Tetragonal CuGa2SbSe2 from first principles

CuGa2SbSe2 was built from CuGa2AsSe2 (I-4m2; itself a constructed crystal) by replacing As by Sb.

We optimised the atoms and lattice with plane-wave r2SCAN in VASP, keeping the symmetry. We then ran the hybrid HSE06 (VASP) on the result. For comparison we relaxed it with PBEsol (VASP) and the machine-learned potential PET-MAD-S 1.6.

Computing times, on virtual CPUs of a shared AMD EPYC server
Method | k-points | One run
r2SCAN (VASP) | 7×7×7 | not given
PBEsol (VASP) | 7×7×7 | not given
MS2 (GPAW) | 7×7×7 | 4.5 min on 8 CPUs
HSE06 (VASP) | 4×4×4 | not given
HSE12s (VASP) | 4×4×4 | not given
PET-MAD-S 1.6 | n/a | under 1 s on 1 CPU
One run is the wall time to compute the 6-atom cell from scratch, at fixed geometry with those k-points, plus any analysis of its bands, orbitals and charges, which differs between methods.

Spin-orbit coupling is left out of the properties listed below, though the crystal holds Sb. Optical values are for the mean permittivity over polarisations, from direct transitions, broadened by 0.1 eV or more, and lack excitons, local fields and phonons. They have a k-mesh of their own (12×12×12), which can leave them a few per cent off. In tests on known crystals, the index and extinction at 193 nm were typically 0.1 off, and at times 0.6.

The crystal is tetragonal (I-4m2). Its primitive cell in JSON:
{"lattice_angstrom": [[0.0, -4.1164, 0.0], [-4.1164, 0.0, 0.0], [2.0582, -2.0582, -8.5753]], "species": ["Cu", "Ga", "Ga", "Sb", "Se", "Se"], "fractional": [[0.0, 0.0, 0.0], [0.3425, 0.6575, 0.315], [0.6575, 0.3425, 0.685], [0.25, 0.25, 0.5], [0.5747, 0.9253, 0.8506], [0.9253, 0.5747, 0.1494]]}

Ga has 2 Sb at 2.60 and 2 Se at 2.50 Å; Cu has 4 Se at 2.42 Å.

At 0 K, PET-MAD-S 1.6 finds no imaginary vibration in a supercell of 24 atoms.

Property | r2SCAN | HSE06 | PBEsol | PET-MAD-S 1.6
Band gap (eV) | 0.00 | 0.30 | 0.00 | n/a
Formation energy (eV/atom) | −0.401 | n/a | −0.291 | −0.411
Volume per atom (Å³) | 24.22 | n/a | 23.88 | 24.28
Reflectance at 589 nm (%) | 28.3 | n/a | 33.1 | n/a
Refractive index at 589 nm | 3.17 | n/a | 3.57 | n/a
Extinction coefficient at 193 nm | 2.31 | n/a | 2.26 | n/a

It has no band gap in r2SCAN.